Relaxed structures: F-43m AlP(110) on I-42d CdGeAs2(100)

6 cells of AlP(110) on 2 of CdGeAs2(100), with [001] along [001]; the film is strained by +3.1% and +2.9% in the plane and −1.4% along its normal. The learned potential PET-MAD placed the film on the substrate, for up to three pairs of terminations. DFT then relaxed up to 6 Å on each side of the interface, with the rest of the substrate held and the rest of the film rigid, and the same atoms of each slab alone.

The interface (60 Al, 64 As, 32 Cd, 32 Ge and 60 P atoms), relaxed in r2SCAN+rVV10:
248
Lattice="0 11.2657 0 -11.92 0 0 0 0 56" pbc="T T F"
Ge -9.542 1.925 6.86
Ge -3.582 1.925 6.86
Cd -8.89 8.522 8.207
Cd -2.93 8.522 8.207
As -6.963 6.931 8.429
As -1.003 6.931 8.429
As -9.697 3.547 8.586
As -3.737 3.547 8.586
As -7.97 1.732 8.743
As -2.01 1.732 8.743
As -10.715 10.197 8.752
As -4.755 10.197 8.752
Cd -8.752 5.803 10.045
Cd -2.792 5.803 10.045
Cd -11.816 2.871 10.091
Cd -5.856 2.871 10.091
Ge -6.031 8.477 10.064
Ge -0.071 8.477 10.064
Ge -9.02 0.016 10.193
Ge -3.06 0.016 10.193
As -7.477 9.884 11.464
As -1.517 9.884 11.464
As -10.596 7.047 11.551
As -4.636 7.047 11.551
As -10.305 1.415 11.685
As -4.345 1.415 11.685
As -7.441 4.24 11.743
As -1.481 4.24 11.743
Cd -5.96 0 13.093
Cd 0 0 13.093
Ge -8.94 2.816 13.093
Ge -2.98 2.816 13.093
Ge -5.96 5.633 13.093
Ge 0 5.633 13.093
Cd -8.94 8.449 13.093
Cd -2.98 8.449 13.093
As -10.43 4.225 14.412
As -4.47 4.225 14.412
As -7.621 1.408 14.583
As -1.661 1.408 14.583
As -7.279 7.041 14.583
As -1.319 7.041 14.583
As -10.43 9.857 14.754
As -4.47 9.857 14.754
Ge -8.94 0 16.073
Ge -2.98 0 16.073
Cd -5.96 2.816 16.073
Cd 0 2.816 16.073
Cd -8.94 5.633 16.073
Cd -2.98 5.633 16.073
Ge -5.96 8.449 16.073
Ge 0 8.449 16.073
As -7.45 9.857 17.392
As -1.49 9.857 17.392
As -10.259 1.408 17.563
As -4.299 1.408 17.563
As -10.601 7.041 17.563
As -4.641 7.041 17.563
As -7.45 4.225 17.734
As -1.49 4.225 17.734
Cd -5.96 0 19.053
Cd 0 0 19.053
Ge -8.94 2.816 19.053
Ge -2.98 2.816 19.053
Ge -5.96 5.633 19.053
Ge 0 5.633 19.053
Cd -8.94 8.449 19.053
Cd -2.98 8.449 19.053
As -10.43 4.225 20.372
As -4.47 4.225 20.372
As -7.621 1.408 20.543
As -1.661 1.408 20.543
As -7.279 7.041 20.543
As -1.319 7.041 20.543
As -10.43 9.857 20.714
As -4.47 9.857 20.714
Ge -8.94 0 22.033
Ge -2.98 0 22.033
Cd -5.96 2.816 22.033
Cd 0 2.816 22.033
Cd -8.94 5.633 22.033
Cd -2.98 5.633 22.033
Ge -5.96 8.449 22.033
Ge 0 8.449 22.033
As -7.45 9.857 23.352
As -1.49 9.857 23.352
As -10.259 1.408 23.523
As -4.299 1.408 23.523
As -10.601 7.041 23.523
As -4.641 7.041 23.523
As -7.45 4.225 23.694
As -1.49 4.225 23.694
Cd -5.96 0 25.013
Cd 0 0 25.013
Ge -8.94 2.816 25.013
Ge -2.98 2.816 25.013
Ge -5.96 5.633 25.013
Ge 0 5.633 25.013
Cd -8.94 8.449 25.013
Cd -2.98 8.449 25.013
As -10.575 4.083 26.283
As -4.452 4.229 26.327
As -7.134 7.159 26.432
As -7.642 1.373 26.481
As -1.347 6.999 26.534
As -1.62 1.422 26.603
As -10.55 9.857 26.644
As -4.385 9.916 26.735
Cd -9.002 5.685 27.463
Cd -5.947 2.802 27.931
Ge -9.011 11.245 27.928
Ge -11.823 8.298 28.021
Ge -5.909 8.533 28.034
Cd -3.029 5.639 28.059
Ge -2.971 0.048 28.158
Cd -11.902 2.76 28.248
As -7.662 4.276 29.141
As -10.096 7.191 29.225
As -7.735 9.643 29.225
As -1.26 9.946 29.532
As -4.27 1.577 29.555
As -4.642 7.031 29.59
As -9.895 1.653 29.673
As -1.357 4.465 29.775
Cd -5.901 11.049 30.34
Ge -11.493 5.865 30.636
Ge -6.603 5.879 30.557
Cd -10.827 10.717 30.558
Al -8.203 3.037 31.174
P -1.911 9.18 31.729
Al -4.037 2.51 31.821
Al -4.028 8.006 31.823
P -1.92 3.636 31.902
P -10.183 4.214 31.894
Al -7.777 7.852 31.914
P -6.011 3.963 31.953
Al -11.764 2.501 32.11
Al -11.862 7.783 32.183
P -9.88 9.087 32.154
P -5.908 9.316 32.173
P -7.972 1.047 33.573
Al -2.001 10.826 33.632
P -11.848 0.829 33.744
P -3.988 0.972 33.684
P -3.962 6.54 33.746
Al -2.004 5.163 33.835
Al -9.781 10.755 33.836
Al -5.978 5.186 33.947
P -7.949 6.561 33.932
Al -6.034 10.903 33.86
Al -9.959 5.266 33.999
P -0.075 6.516 34.111
Al -7.947 2.296 35.626
P -2.022 9.445 35.633
Al -3.97 2.328 35.69
Al 0 2.332 35.699
P -9.93 3.687 35.749
P -1.996 3.695 35.705
Al -3.982 8.007 35.676
P -5.962 9.415 35.743
P -5.956 3.691 35.768
Al -7.944 8.04 35.768
Al -0.039 8.086 35.818
P -9.933 9.392 35.775
P -7.952 0.93 37.628
P -3.978 0.93 37.628
P -0.005 0.93 37.628
Al -9.938 5.183 37.627
Al -5.965 5.183 37.627
Al -1.992 5.183 37.627
P -7.952 6.563 37.628
P -3.978 6.563 37.628
P -0.005 6.563 37.628
Al -9.938 10.816 37.627
Al -5.965 10.816 37.627
Al -1.992 10.816 37.627
Al -7.951 2.366 39.531
Al -3.978 2.366 39.531
Al -0.005 2.366 39.531
P -9.938 3.746 39.532
P -5.965 3.746 39.532
P -1.992 3.746 39.532
Al -7.951 7.999 39.531
Al -3.978 7.999 39.531
Al -0.005 7.999 39.531
P -9.938 9.379 39.532
P -5.965 9.379 39.532
P -1.992 9.379 39.532
P -7.952 0.93 41.436
P -3.978 0.93 41.436
P -0.005 0.93 41.436
Al -9.938 5.183 41.435
Al -5.965 5.183 41.435
Al -1.992 5.183 41.435
P -7.952 6.563 41.436
P -3.978 6.563 41.436
P -0.005 6.563 41.436
Al -9.938 10.816 41.435
Al -5.965 10.816 41.435
Al -1.992 10.816 41.435
Al -7.951 2.366 43.339
Al -3.978 2.366 43.339
Al -0.005 2.366 43.339
P -9.938 3.746 43.34
P -5.965 3.746 43.34
P -1.992 3.746 43.34
Al -7.951 7.999 43.339
Al -3.978 7.999 43.339
Al -0.005 7.999 43.339
P -9.938 9.379 43.34
P -5.965 9.379 43.34
P -1.992 9.379 43.34
Al -9.936 5.198 45.222
Al -5.963 5.198 45.222
Al -1.989 5.198 45.222
Al -9.936 10.831 45.222
Al -5.963 10.831 45.222
Al -1.989 10.831 45.222
P -7.951 0.957 45.253
P -3.977 0.957 45.253
P -0.004 0.957 45.253
P -7.951 6.59 45.253
P -3.977 6.59 45.253
P -0.004 6.59 45.253
P -9.94 3.746 47.144
P -5.966 3.746 47.144
P -1.993 3.746 47.144
P -9.94 9.379 47.144
P -5.966 9.379 47.144
P -1.993 9.379 47.144
Al -7.951 2.372 47.213
Al -3.978 2.372 47.213
Al -0.005 2.372 47.213
Al -7.951 8.005 47.213
Al -3.978 8.005 47.213
Al -0.005 8.005 47.213
Al -9.941 5.589 48.592
Al -5.968 5.589 48.592
Al -1.994 5.589 48.592
Al -9.941 11.222 48.592
Al -5.968 11.222 48.592
Al -1.994 11.222 48.592
P -7.954 1.046 49.17
P -3.981 1.046 49.17
P -0.008 1.046 49.17
P -7.954 6.679 49.17
P -3.981 6.679 49.17
P -0.008 6.679 49.17

The strained slab of F-43m AlP(110) alone (60 Al and 60 P atoms), relaxed in r2SCAN+rVV10:
120
Lattice="0 11.2657 0 -11.92 0 0 0 0 30.72" pbc="T T F"
P -9.943 3.859 6.674
P -5.97 3.859 6.673
P -1.996 3.859 6.673
P -9.943 9.492 6.674
P -5.97 9.492 6.674
P -1.996 9.491 6.675
Al -7.957 2.773 7.255
Al -3.984 2.774 7.254
Al -0.011 2.774 7.254
Al -7.958 8.406 7.255
Al -3.984 8.406 7.254
Al -0.011 8.406 7.255
Al -9.94 5.189 8.632
Al -5.966 5.189 8.631
Al -1.994 5.189 8.631
Al -9.94 10.823 8.632
Al -5.966 10.822 8.632
Al -1.994 10.823 8.632
P -7.954 0.926 8.7
P -3.981 0.928 8.699
P -0.008 0.927 8.7
P -7.955 6.559 8.7
P -3.981 6.56 8.7
P -0.008 6.559 8.7
Al -7.958 2.379 10.623
Al -3.985 2.379 10.623
Al -0.012 2.379 10.623
P -9.944 3.769 10.59
P -5.971 3.77 10.589
P -1.998 3.77 10.59
Al -7.959 8.011 10.623
Al -3.985 8.012 10.623
Al -0.012 8.011 10.623
P -9.945 9.402 10.59
P -5.971 9.401 10.59
P -1.997 9.402 10.59
P -7.962 0.929 12.505
P -3.989 0.929 12.505
P -0.015 0.929 12.505
Al -9.948 5.182 12.504
Al -5.975 5.182 12.504
Al -2.002 5.182 12.504
P -7.962 6.561 12.505
P -3.989 6.561 12.505
P -0.015 6.561 12.505
Al -9.948 10.814 12.504
Al -5.975 10.814 12.504
Al -2.002 10.814 12.504
Al -7.962 2.365 14.408
Al -3.988 2.365 14.408
Al -0.015 2.365 14.408
P -9.948 3.745 14.409
P -5.975 3.745 14.409
P -2.002 3.745 14.409
Al -7.962 7.998 14.408
Al -3.988 7.998 14.408
Al -0.015 7.998 14.408
P -9.948 9.378 14.409
P -5.975 9.378 14.409
P -2.002 9.378 14.409
P -7.962 0.929 16.313
P -3.989 0.929 16.313
P -0.015 0.929 16.313
Al -9.948 5.182 16.312
Al -5.975 5.182 16.312
Al -2.002 5.182 16.312
P -7.962 6.561 16.313
P -3.989 6.561 16.313
P -0.015 6.561 16.313
Al -9.948 10.814 16.312
Al -5.975 10.814 16.312
Al -2.002 10.814 16.312
Al -7.962 2.365 18.216
Al -3.988 2.365 18.216
Al -0.015 2.365 18.216
P -9.948 3.745 18.217
P -5.975 3.745 18.217
P -2.002 3.745 18.217
Al -7.962 7.998 18.216
Al -3.988 7.998 18.216
Al -0.015 7.998 18.216
P -9.948 9.378 18.217
P -5.975 9.378 18.217
P -2.002 9.378 18.217
P -7.961 0.956 20.13
P -3.988 0.956 20.13
P -0.014 0.956 20.13
Al -9.946 5.196 20.099
Al -5.973 5.196 20.099
Al -1.999 5.196 20.099
P -7.961 6.589 20.13
P -3.988 6.589 20.13
P -0.014 6.589 20.13
Al -9.946 10.829 20.099
Al -5.973 10.829 20.099
Al -1.999 10.829 20.099
P -9.95 3.745 22.021
P -5.977 3.745 22.021
P -2.003 3.745 22.021
P -9.95 9.378 22.021
P -5.977 9.378 22.021
P -2.003 9.378 22.021
Al -7.962 2.371 22.09
Al -3.988 2.371 22.09
Al -0.015 2.371 22.09
Al -7.962 8.004 22.09
Al -3.988 8.004 22.09
Al -0.015 8.004 22.09
Al -9.951 5.588 23.469
Al -5.978 5.588 23.469
Al -2.005 5.588 23.469
Al -9.951 11.221 23.469
Al -5.978 11.221 23.469
Al -2.005 11.221 23.469
P -7.965 1.044 24.047
P -3.991 1.044 24.047
P -0.018 1.044 24.047
P -7.965 6.677 24.047
P -3.991 6.677 24.047
P -0.018 6.677 24.047

The interface (60 Al, 64 As, 32 Cd, 32 Ge and 60 P atoms), relaxed in r2SCAN+rVV10:
248
Lattice="0 11.2657 0 -11.92 0 0 0 0 56" pbc="T T F"
As -7.054 0.452 6.881
As -1.094 0.452 6.881
As -11.176 10.051 7.089
As -5.216 10.051 7.089
Ge -8.968 11.015 8.435
Ge -3.008 11.015 8.435
Ge -6.465 8.421 8.538
Ge -0.505 8.421 8.538
Cd -6.384 2.296 8.617
Cd -0.424 2.296 8.617
Cd -8.351 6.512 8.725
Cd -2.391 6.512 8.725
As -10.137 1.492 9.754
As -4.177 1.492 9.754
As -10.712 7.091 9.76
As -4.752 7.091 9.76
As -7.474 4.28 9.974
As -1.514 4.28 9.974
As -7.612 9.88 10.1
As -1.652 9.88 10.1
Cd -11.797 0.12 11.345
Cd -5.838 0.12 11.345
Ge -11.874 5.62 11.333
Ge -5.914 5.62 11.333
Ge -8.937 2.848 11.358
Ge -2.977 2.848 11.358
Cd -9.107 8.306 11.468
Cd -3.147 8.306 11.468
As -10.43 4.225 12.691
As -4.47 4.225 12.691
As -7.621 1.408 12.861
As -1.661 1.408 12.861
As -7.279 7.041 12.861
As -1.319 7.041 12.861
As -10.43 9.857 13.032
As -4.47 9.857 13.032
Ge -8.94 0 14.351
Ge -2.98 0 14.351
Cd -5.96 2.816 14.351
Cd 0 2.816 14.351
Cd -8.94 5.633 14.351
Cd -2.98 5.633 14.351
Ge -5.96 8.449 14.351
Ge 0 8.449 14.351
As -7.45 9.857 15.671
As -1.49 9.857 15.671
As -10.259 1.408 15.841
As -4.299 1.408 15.841
As -10.601 7.041 15.841
As -4.641 7.041 15.841
As -7.45 4.225 16.012
As -1.49 4.225 16.012
Cd -5.96 0 17.331
Cd 0 0 17.331
Ge -8.94 2.816 17.331
Ge -2.98 2.816 17.331
Ge -5.96 5.633 17.331
Ge 0 5.633 17.331
Cd -8.94 8.449 17.331
Cd -2.98 8.449 17.331
As -10.43 4.225 18.651
As -4.47 4.225 18.651
As -7.621 1.408 18.822
As -1.661 1.408 18.822
As -7.279 7.041 18.822
As -1.319 7.041 18.822
As -10.43 9.857 18.992
As -4.47 9.857 18.992
Ge -8.94 0 20.311
Ge -2.98 0 20.311
Cd -5.96 2.816 20.311
Cd 0 2.816 20.311
Cd -8.94 5.633 20.311
Cd -2.98 5.633 20.311
Ge -5.96 8.449 20.311
Ge 0 8.449 20.311
As -7.45 9.857 21.631
As -1.49 9.857 21.631
As -10.259 1.408 21.802
As -4.299 1.408 21.802
As -10.601 7.041 21.802
As -4.641 7.041 21.802
As -7.45 4.225 21.972
As -1.49 4.225 21.972
Cd -5.96 0 23.291
Cd 0 0 23.291
Ge -8.94 2.816 23.291
Ge -2.98 2.816 23.291
Ge -5.96 5.633 23.291
Ge 0 5.633 23.291
Cd -8.94 8.449 23.291
Cd -2.98 8.449 23.291
As -10.43 4.225 24.611
As -4.47 4.225 24.611
As -7.621 1.408 24.782
As -1.661 1.408 24.782
As -7.279 7.041 24.782
As -1.319 7.041 24.782
As -10.43 9.857 24.952
As -4.47 9.857 24.952
Cd -8.672 5.37 26.215
Cd -3.03 5.677 26.188
Ge -11.918 8.47 26.233
Ge -3.001 0.038 26.267
Ge -8.973 0.053 26.283
Cd -11.843 2.738 26.29
Ge -5.952 8.432 26.302
Cd -5.853 2.689 26.413
As -10.526 6.846 27.402
As -1.568 9.846 27.565
As -7.445 9.932 27.608
As -1.605 4.14 27.719
As -4.852 6.75 27.704
As -10.345 1.265 27.912
As -4.179 1.285 28.03
As -7.569 3.942 28.15
Ge -0.163 5.708 28.851
Cd -3.046 8.068 28.905
Cd -8.942 8.186 28.889
Cd -11.654 10.605 29.34
Ge -2.433 2.568 29.431
Ge -6.23 5.43 29.533
Cd -5.731 10.828 29.505
Ge -9.163 2.731 29.595
As -0.739 7.769 29.993
As -6.699 7.806 30.279
As -11.201 4.013 30.359
As -4.317 3.774 30.521
P -11.138 0.043 31.73
Al -1.325 1.291 31.746
P -3.226 11.126 31.69
P -6.96 0.089 31.761
Al -9.032 1.305 31.755
Al -8.692 6.831 31.948
P -7.106 5.103 32.001
P -3.348 5.407 31.966
Al -1.118 6.639 32.019
Al -4.982 1.429 32.074
P -10.827 5.529 32.063
Al -5.399 6.716 32.199
Al -11.118 9.732 33.59
Al -3.142 9.762 33.642
P -1.165 2.729 33.694
P -1.179 8.302 33.731
P -9.051 8.415 33.687
Al -7.058 9.815 33.659
P -9.116 2.563 33.803
P -5.128 8.38 33.816
Al -11.015 4.007 33.852
Al -3.157 4.067 33.917
P -5.083 2.693 34.015
Al -7.139 3.88 33.954
Al -1.146 1.253 35.629
Al -9.09 6.935 35.636
P -11.109 11.077 35.617
Al -9.121 1.173 35.704
P -11.067 5.523 35.693
P -7.125 5.519 35.691
P -3.118 5.562 35.732
Al -5.131 6.898 35.695
Al -1.128 6.918 35.68
P -7.106 11.114 35.673
P -3.102 11.091 35.654
Al -5.092 1.158 35.769
P -9.091 2.683 37.585
P -5.118 2.683 37.585
P -1.145 2.683 37.585
Al -11.078 4.063 37.584
Al -7.105 4.063 37.584
Al -3.131 4.063 37.584
P -9.091 8.316 37.585
P -5.118 8.316 37.585
P -1.145 8.316 37.585
Al -11.078 9.695 37.584
Al -7.105 9.695 37.584
Al -3.131 9.695 37.584
Al -9.091 1.246 39.488
Al -5.118 1.246 39.488
Al -1.145 1.246 39.488
P -11.078 5.499 39.489
P -7.105 5.499 39.489
P -3.131 5.499 39.489
Al -9.091 6.879 39.488
Al -5.118 6.879 39.488
Al -1.145 6.879 39.488
P -11.078 11.132 39.489
P -7.105 11.132 39.489
P -3.131 11.132 39.489
P -9.091 2.683 41.393
P -5.118 2.683 41.393
P -1.145 2.683 41.393
Al -11.078 4.063 41.392
Al -7.105 4.063 41.392
Al -3.131 4.063 41.392
P -9.091 8.316 41.393
P -5.118 8.316 41.393
P -1.145 8.316 41.393
Al -11.078 9.695 41.392
Al -7.105 9.695 41.392
Al -3.131 9.695 41.392
Al -9.091 1.246 43.296
Al -5.118 1.246 43.296
Al -1.145 1.246 43.296
P -11.078 5.499 43.297
P -7.105 5.499 43.297
P -3.131 5.499 43.297
Al -9.091 6.879 43.296
Al -5.118 6.879 43.296
Al -1.145 6.879 43.296
P -11.078 11.132 43.297
P -7.105 11.132 43.297
P -3.131 11.132 43.297
P -9.091 2.656 45.211
P -5.117 2.656 45.211
P -1.144 2.656 45.211
Al -11.076 4.048 45.179
Al -7.103 4.048 45.179
Al -3.129 4.048 45.179
P -9.091 8.288 45.211
P -5.117 8.288 45.211
P -1.144 8.288 45.211
Al -11.076 9.681 45.179
Al -7.103 9.681 45.179
Al -3.129 9.681 45.179
P -11.08 5.5 47.101
P -7.106 5.5 47.101
P -3.133 5.5 47.101
P -11.08 11.132 47.101
P -7.106 11.132 47.101
P -3.133 11.132 47.101
Al -9.091 1.241 47.17
Al -5.118 1.241 47.17
Al -1.145 1.241 47.17
Al -9.091 6.873 47.17
Al -5.118 6.873 47.17
Al -1.145 6.873 47.17
Al -11.081 3.656 48.549
Al -7.107 3.656 48.549
Al -3.134 3.656 48.549
Al -11.081 9.289 48.549
Al -7.107 9.289 48.549
Al -3.134 9.289 48.549
P -9.094 2.567 49.127
P -5.121 2.567 49.127
P -1.148 2.567 49.127
P -9.094 8.2 49.127
P -5.121 8.2 49.127
P -1.148 8.2 49.127
